Relaxed surfaces of Sc2PdCu (P4/mmm)

Miller indices refer to the conventional cell with roughly a = 3.3 Å, c = 6.5 Å. A slab's termination, or an adsorbate's site, needn't be the most stable one. Unless it was free, the lattice is the bulk crystal's, which may come from another functional.

A (102) slab (7 Cu, 7 Pd and 14 Sc atoms), relaxed in r2SCAN:
28
Lattice="3.2647 0 0 0 9.2369 0 0 0 28.7996" pbc="T T F"
Sc 0 3.484 7.448
Sc 0 8.081 7.457
Cu 1.632 1.15 7.707
Pd 1.632 5.802 7.74
Cu 1.632 8.114 9.639
Pd 1.632 3.413 9.688
Sc 0 1.123 9.788
Sc 0 5.805 9.86
Pd 1.632 1.175 12.109
Sc 0 3.501 12.1
Sc 0 8.064 12.063
Cu 1.632 5.767 12.192
Sc 0 1.183 14.399
Cu 1.632 3.47 14.4
Sc 0 5.757 14.401
Pd 1.632 8.089 14.4
Cu 1.632 1.174 16.608
Sc 0 3.44 16.699
Pd 1.632 5.766 16.691
Sc 0 8.113 16.736
Sc 0 1.135 18.94
Sc 0 5.817 19.012
Pd 1.632 3.528 19.111
Cu 1.632 8.064 19.161
Pd 1.632 1.139 21.06
Cu 1.632 5.791 21.093
Sc 0 8.097 21.343
Sc 0 3.456 21.352

A (110) slab (7 Cu, 7 Pd and 14 Sc atoms), relaxed in r2SCAN:
28
Lattice="4.617 0 0 0 6.5335 0 0 0 28.7511" pbc="T T F"
Sc 2.309 1.631 7.408
Sc 2.309 4.903 7.408
Pd 0 0 7.67
Cu 0 3.267 7.699
Cu 2.309 3.267 9.537
Pd 2.309 0 9.71
Sc 0 1.662 9.788
Sc 0 4.872 9.788
Sc 2.309 1.668 12.05
Sc 2.309 4.866 12.05
Pd 0 0 12.078
Cu 0 3.267 12.17
Pd 2.309 0 14.376
Sc 0 1.652 14.376
Cu 2.309 3.267 14.376
Sc 0 4.881 14.376
Cu 0 3.267 16.581
Pd 0 0 16.673
Sc 2.309 1.668 16.701
Sc 2.309 4.866 16.701
Pd 2.309 0 19.041
Sc 0 1.662 18.963
Sc 0 4.872 18.963
Cu 2.309 3.267 19.214
Pd 0 0 21.081
Cu 0 3.267 21.052
Sc 2.309 1.631 21.343
Sc 2.309 4.903 21.343

A (111) slab (14 Cu, 14 Pd and 28 Sc atoms), relaxed in r2SCAN:
56
Lattice="7.3038 0 0 -2.9186 8.7607 0 0 0 30.1364" pbc="T T F"
Pd 3.914 8.619 7.793
Sc -0.14 2.501 8.074
Sc -1.573 6.667 8.081
Cu 2.023 0.681 8.73
Cu 0.645 5.078 8.798
Sc 1.516 7.791 8.937
Sc 2.996 3.446 8.981
Pd 5.12 1.721 9.706
Pd 3.637 6.065 9.712
Sc 0.028 0.011 10.275
Sc -1.431 4.391 10.282
Cu 0.888 2.739 10.493
Cu -0.588 7.097 10.498
Sc 2.903 0.964 11.224
Sc 1.441 5.351 11.278
Pd 3.576 3.617 11.73
Pd 2.121 8.012 11.717
Sc 5.875 1.962 12.349
Sc 4.426 6.338 12.352
Cu 0.733 0.247 13.022
Cu -0.751 4.617 13.008
Sc 1.432 2.907 13.403
Sc -0.028 7.297 13.408
Pd 3.659 1.214 13.982
Pd 2.218 5.611 14.009
Sc 4.395 3.893 14.512
Sc 2.939 8.282 14.492
Cu -0.719 2.193 15.065
Cu 5.111 6.57 15.071
Sc 1.454 0.481 15.644
Sc -0.002 4.871 15.625
Pd 2.175 3.152 16.128
Pd 0.734 7.549 16.155
Sc 4.42 1.466 16.729
Sc 2.961 5.856 16.734
Cu 5.144 4.146 17.128
Cu 3.66 8.516 17.114
Sc -0.034 2.425 17.785
Sc -1.483 6.801 17.787
Pd 2.272 0.751 18.42
Pd 0.817 5.146 18.406
Sc 2.951 3.412 18.859
Sc 1.489 7.799 18.913
Cu 4.981 1.666 19.639
Cu 3.505 6.024 19.644
Sc 5.824 4.373 19.854
Sc 4.364 8.752 19.861
Pd 0.755 2.698 20.424
Pd -0.728 7.042 20.43
Sc 2.876 0.972 21.199
Sc 1.397 5.317 21.155
Cu 3.748 3.685 21.338
Cu 2.369 8.082 21.407
Sc 5.965 2.096 22.055
Sc 4.533 6.262 22.063
Pd 0.478 0.144 22.344

A (103) slab (14 Cu, 14 Pd and 28 Sc atoms), relaxed in r2SCAN:
56
Lattice="3.2647 0 0 0 23.5468 0 0 0 27.5821" pbc="T T F"
Cu 1.632 0.764 7.576
Sc 0 14.836 7.913
Sc 0 2.94 7.972
Pd 1.632 5.033 8.736
Pd 1.632 16.867 8.663
Sc 0 7.271 8.825
Sc 0 19.09 8.799
Cu 1.632 9.404 9.515
Sc 0 11.696 9.515
Cu 1.632 21.257 9.495
Sc 0 23.527 9.606
Pd 1.632 13.951 9.866
Pd 1.632 2.267 10.137
Sc 0 16.368 10.745
Sc 0 4.594 10.823
Cu 1.632 6.874 11.008
Cu 1.632 18.654 10.981
Sc 0 20.839 11.545
Sc 0 9.042 11.552
Pd 1.632 11.381 11.794
Pd 1.632 23.153 11.901
Sc 0 13.626 12.284
Sc 0 1.853 12.431
Cu 1.632 15.826 13.04
Cu 1.632 4.033 13.15
Sc 0 18.095 13.333
Sc 0 6.305 13.4
Pd 1.632 8.609 13.791
Pd 1.632 20.383 13.791
Sc 0 10.914 14.182
Sc 0 22.671 14.249
Cu 1.632 13.185 14.432
Cu 1.632 1.393 14.542
Sc 0 15.366 15.151
Sc 0 3.593 15.298
Pd 1.632 17.612 15.681
Pd 1.632 5.838 15.788
Sc 0 8.176 16.03
Sc 0 19.927 16.037
Cu 1.632 10.345 16.574
Cu 1.632 22.111 16.601
Sc 0 0.851 16.837
Sc 0 12.624 16.759
Pd 1.632 14.951 17.445
Pd 1.632 3.267 17.716
Sc 0 17.238 17.976
Sc 0 5.523 18.067
Cu 1.632 7.815 18.067
Cu 1.632 19.509 18.088
Sc 0 9.948 18.758
Pd 1.632 12.186 18.846
Sc 0 21.676 18.783
Pd 1.632 0.352 18.919
Sc 0 14.279 19.61
Sc 0 2.383 19.669
Cu 1.632 16.454 20.006
